Relaxed structures: Fd-3m Si(110) on Pn-3m Cu2O(110)

4 cells of Si(110) on 3 of Cu2O(110), with [1-10] along [1-11]; the film is strained by −4.4% and −4.4% in the plane and +3.0% along its normal. The learned potential PET-MAD placed the film on the substrate, for up to three pairs of terminations. DFT then relaxed up to 6 Å on each side of the interface, with the rest of the substrate held and the rest of the film rigid, and the same atoms of each slab alone.

The interface (Cu96H8O48Si96), relaxed in r2SCAN+rVV10:
248
Lattice="4.2398 5.996 0 -8.4796 5.996 0 0 0 60.48" pbc="T T F"
Cu -2.422 3.002 6.924
Cu 1.818 3.002 6.924
Cu -2.422 8.998 6.924
O -4.191 3.002 7.577
O 0.049 3.002 7.577
O -6.235 6.001 7.606
O -1.995 6.001 7.606
O 2.245 6.001 7.606
O -4.191 8.998 7.577
Cu -0.877 1.411 7.735
Cu -5.115 4.595 7.739
Cu -0.875 4.595 7.739
Cu -5.117 7.407 7.735
Cu -0.877 7.407 7.735
Cu -5.115 10.591 7.739
Cu -7.337 6.001 9.053
Cu -3.097 6.001 9.053
Cu 1.143 6.001 9.053
Cu -3.316 2.997 9.239
Cu 0.923 2.997 9.239
Cu -3.316 8.993 9.239
Cu -1 1.518 10.596
O -2.087 3.004 10.619
Cu -5.236 4.486 10.59
Cu -0.996 4.486 10.59
O -8.429 6.001 10.553
O -4.189 6.001 10.553
O 0.05 6.001 10.553
Cu -5.24 7.514 10.596
Cu -1 7.514 10.596
O -6.327 9 10.619
O -2.087 9 10.619
Cu -5.236 10.482 10.59
Cu -3.18 2.998 12.075
Cu 1.06 2.998 12.075
Cu -7.42 5.996 12.075
Cu -3.18 5.996 12.075
Cu 1.06 5.996 12.075
Cu -3.18 8.994 12.075
Cu -1.06 1.499 13.574
O -4.24 2.998 13.574
O 0 2.998 13.574
Cu -5.3 4.497 13.574
Cu -1.06 4.497 13.574
Cu 3.18 4.497 13.574
O -6.36 5.996 13.574
O -2.12 5.996 13.574
O 2.12 5.996 13.574
Cu -5.3 7.495 13.574
Cu -1.06 7.495 13.574
O -4.24 8.994 13.574
Cu -3.18 2.998 15.073
Cu 1.06 2.998 15.073
Cu -7.42 5.996 15.073
Cu -3.18 5.996 15.073
Cu 1.06 5.996 15.073
Cu -3.18 8.994 15.073
O 0 0 16.572
Cu -1.06 1.499 16.572
O -2.12 2.998 16.572
O 2.12 2.998 16.572
Cu -5.3 4.497 16.572
Cu -1.06 4.497 16.572
Cu 3.18 4.497 16.572
O -4.24 5.996 16.572
O 0 5.996 16.572
Cu -5.3 7.495 16.572
Cu -1.06 7.495 16.572
O -2.12 8.994 16.572
Cu -3.18 2.998 18.071
Cu 1.06 2.998 18.071
Cu -7.42 5.996 18.071
Cu -3.18 5.996 18.071
Cu 1.06 5.996 18.071
Cu -3.18 8.994 18.071
Cu -1.06 1.499 19.57
O -4.24 2.998 19.57
O 0 2.998 19.57
Cu -5.3 4.497 19.57
Cu -1.06 4.497 19.57
Cu 3.18 4.497 19.57
O -6.36 5.996 19.57
O -2.12 5.996 19.57
O 2.12 5.996 19.57
Cu -5.3 7.495 19.57
Cu -1.06 7.495 19.57
O -4.24 8.994 19.57
Cu -3.18 2.998 21.069
Cu 1.06 2.998 21.069
Cu -7.42 5.996 21.069
Cu -3.18 5.996 21.069
Cu 1.06 5.996 21.069
Cu -3.18 8.994 21.069
O 0 0 22.568
Cu -1.06 1.499 22.568
O -2.12 2.998 22.568
O 2.12 2.998 22.568
Cu -5.3 4.497 22.568
Cu -1.06 4.497 22.568
Cu 3.18 4.497 22.568
O -4.24 5.996 22.568
O 0 5.996 22.568
Cu -5.3 7.495 22.568
Cu -1.06 7.495 22.568
O -2.12 8.994 22.568
Cu -3.18 2.998 24.067
Cu 1.06 2.998 24.067
Cu -7.42 5.996 24.067
Cu -3.18 5.996 24.067
Cu 1.06 5.996 24.067
Cu -3.18 8.994 24.067
Cu -1.118 1.531 25.464
O -0.021 3.017 25.538
Cu -1.086 4.506 25.468
O 2.18 5.938 25.495
O -2.13 6.02 25.535
O -6.272 6.142 25.509
Cu -1.072 7.525 25.544
Cu -5.117 7.621 25.518
O -4.268 3.043 25.57
Cu -5.306 4.572 25.589
Cu -5.063 10.532 25.567
O -3.919 9.053 25.741
Cu -7.653 6.444 26.736
Cu 1.352 3.262 26.765
Cu 0.84 5.868 26.765
Cu -3.352 6.06 26.904
Cu -3.778 2.894 27.338
Cu -2.932 8.983 27.389
O -0.632 1.05 27.704
O -5.702 9.693 27.844
O -0.503 5.499 27.902
O -4.605 6.18 28.23
Cu -5.297 7.923 28.194
Cu -6.256 5.213 28.349
Cu -1.704 4.181 28.388
Cu -1.292 7.015 28.582
Cu -4.328 10.86 28.648
Cu 0.302 2.127 28.924
Cu 2.29 6.404 28.884
O -3.198 3.117 29.063
O -2.185 8.578 29.134
Cu 1.662 4.025 29.516
Cu -3.243 5.799 29.513
Si -2.747 2.362 30.496
Si -7.253 5.344 30.524
Si -2.969 9.045 30.551
Si -0.583 3.227 30.717
Si 0.988 6.04 30.673
Si -5.229 8.461 30.686
Si -1.287 5.459 30.765
Si -5.108 6.171 30.916
Si -3.959 3.082 32.494
Si -8.303 6.139 32.531
Si 2.19 5.495 32.632
Si -1.938 8.383 32.591
Si 0.225 2.44 32.735
Si -6.098 9.195 32.733
Si -4.125 5.364 32.836
Si -1.976 6.113 32.851
Si -3.06 2.452 34.603
Si -7.357 5.431 34.596
Si -2.909 9.144 34.611
Si -0.863 3.114 34.675
Si -0.856 5.401 34.725
Si -5.184 6.134 34.728
Si 1.299 6.166 34.671
Si -5.085 8.427 34.68
Si 0.157 2.426 36.642
Si -4.032 3.138 36.642
Si -4.083 5.424 36.642
Si 2.277 5.424 36.642
Si -8.271 6.136 36.642
Si -1.912 6.136 36.642
Si -1.963 8.422 36.642
Si -6.152 9.134 36.642
Si -3.023 2.426 38.621
Si -0.852 3.138 38.62
Si -7.263 5.424 38.621
Si -0.903 5.424 38.621
Si -5.092 6.136 38.62
Si 1.268 6.136 38.62
Si -5.143 8.422 38.621
Si -2.972 9.134 38.62
Si 0.157 2.426 40.599
Si -4.032 3.138 40.598
Si -4.083 5.424 40.599
Si 2.277 5.424 40.599
Si -8.271 6.136 40.598
Si -1.912 6.136 40.598
Si -1.963 8.422 40.599
Si -6.152 9.134 40.598
Si -3.023 2.426 42.577
Si -0.852 3.138 42.577
Si -7.263 5.424 42.577
Si -0.903 5.424 42.577
Si -5.092 6.136 42.577
Si 1.268 6.136 42.577
Si -5.143 8.422 42.577
Si -2.972 9.134 42.577
Si 0.157 2.426 44.555
Si -4.032 3.138 44.555
Si -4.083 5.424 44.555
Si 2.277 5.424 44.555
Si -8.271 6.136 44.555
Si -1.912 6.136 44.555
Si -1.963 8.422 44.555
Si -6.152 9.134 44.555
Si -3.023 2.426 46.533
Si -0.852 3.138 46.533
Si -7.263 5.424 46.533
Si -0.903 5.424 46.533
Si -5.092 6.136 46.533
Si 1.268 6.136 46.533
Si -5.143 8.422 46.533
Si -2.972 9.134 46.533
Si 0.16 2.429 48.504
Si -4.032 3.143 48.503
Si -4.08 5.427 48.504
Si 2.28 5.427 48.504
Si -8.272 6.141 48.503
Si -1.912 6.142 48.503
Si -1.96 8.425 48.504
Si -6.152 9.139 48.503
Si -3.027 2.436 50.477
Si -0.847 3.143 50.475
Si -7.267 5.434 50.477
Si -0.907 5.434 50.477
Si -5.087 6.141 50.475
Si 1.273 6.141 50.475
Si -5.147 8.432 50.477
Si -2.967 9.139 50.475
Si 0.155 2.437 52.455
Si -4.031 3.148 52.454
Si -4.085 5.435 52.455
Si 2.275 5.435 52.455
Si -8.271 6.146 52.454
Si -1.911 6.146 52.454
Si -1.965 8.433 52.455
Si -6.151 9.144 52.454
H -3.261 2.607 53.613
H -0.614 2.984 53.611
H -7.501 5.605 53.613
H -1.141 5.605 53.613
H -4.854 5.982 53.611
H 1.506 5.982 53.611
H -5.381 8.603 53.613
H -2.734 8.98 53.611

The strained slab of Fd-3m Si(110) alone (H8Si96), relaxed in r2SCAN+rVV10:
104
Lattice="4.2398 5.996 0 -8.4796 5.996 0 0 0 38.4" pbc="T T F"
Si -0.511 2.559 7.659
Si 1.609 5.556 7.657
Si -5.871 8.6 7.658
Si -3.751 11.598 7.658
Si -0.433 4.762 8.405
Si -5.939 6.409 8.403
Si 1.686 7.76 8.405
Si -3.82 9.407 8.404
Si -4.094 3.053 9.726
Si -4.213 5.386 9.726
Si -1.975 6.051 9.726
Si -2.093 8.383 9.726
Si 0.313 2.85 9.929
Si 2.433 5.848 9.928
Si -7.994 6.475 9.927
Si -5.875 9.474 9.927
Si -3.116 2.517 11.827
Si -0.996 5.515 11.827
Si -5.043 6.129 11.827
Si -2.923 9.127 11.827
Si -0.921 3.231 11.872
Si -7.223 5.438 11.87
Si 1.199 6.228 11.872
Si -5.103 8.437 11.87
Si 0.148 2.486 13.837
Si -4.041 3.198 13.837
Si -4.092 5.484 13.837
Si 2.268 5.484 13.837
Si -8.28 6.196 13.837
Si -1.921 6.196 13.837
Si -1.972 8.482 13.837
Si -6.161 9.194 13.837
Si -3.032 2.486 15.815
Si -0.861 3.198 15.815
Si -7.272 5.484 15.815
Si -0.912 5.484 15.815
Si -5.101 6.196 15.815
Si 1.259 6.196 15.815
Si -5.152 8.482 15.815
Si -2.981 9.194 15.815
Si 0.148 2.486 17.794
Si -4.041 3.198 17.793
Si -4.092 5.484 17.794
Si 2.268 5.484 17.794
Si -8.28 6.196 17.793
Si -1.921 6.196 17.793
Si -1.972 8.482 17.794
Si -6.161 9.194 17.793
Si -3.032 2.486 19.772
Si -0.861 3.198 19.771
Si -7.272 5.484 19.772
Si -0.912 5.484 19.772
Si -5.101 6.196 19.771
Si 1.259 6.196 19.771
Si -5.152 8.482 19.772
Si -2.981 9.194 19.771
Si 0.148 2.486 21.75
Si -4.041 3.198 21.749
Si -4.092 5.484 21.75
Si 2.268 5.484 21.75
Si -8.28 6.196 21.749
Si -1.921 6.196 21.749
Si -1.972 8.482 21.75
Si -6.161 9.194 21.749
Si -3.032 2.486 23.728
Si -0.861 3.198 23.728
Si -7.272 5.484 23.728
Si -0.912 5.484 23.728
Si -5.101 6.196 23.728
Si 1.259 6.196 23.728
Si -5.152 8.482 23.728
Si -2.981 9.194 23.728
Si 0.151 2.488 25.699
Si -4.041 3.203 25.698
Si -4.089 5.486 25.699
Si 2.271 5.486 25.699
Si -8.281 6.201 25.698
Si -1.921 6.201 25.698
Si -1.969 8.484 25.699
Si -6.161 9.199 25.698
Si -3.036 2.495 27.672
Si -0.856 3.202 27.67
Si -7.276 5.493 27.672
Si -0.916 5.493 27.672
Si -5.096 6.2 27.67
Si 1.264 6.2 27.67
Si -5.156 8.491 27.672
Si -2.976 9.198 27.67
Si 0.146 2.497 29.649
Si -4.04 3.208 29.649
Si -4.094 5.495 29.649
Si 2.266 5.495 29.649
Si -8.28 6.206 29.649
Si -1.92 6.206 29.649
Si -1.974 8.493 29.649
Si -6.16 9.204 29.649
H -3.27 2.667 30.808
H -0.623 3.043 30.805
H -7.51 5.665 30.808
H -1.15 5.665 30.808
H -4.863 6.041 30.805
H 1.497 6.041 30.805
H -5.39 8.663 30.808
H -2.743 9.039 30.805
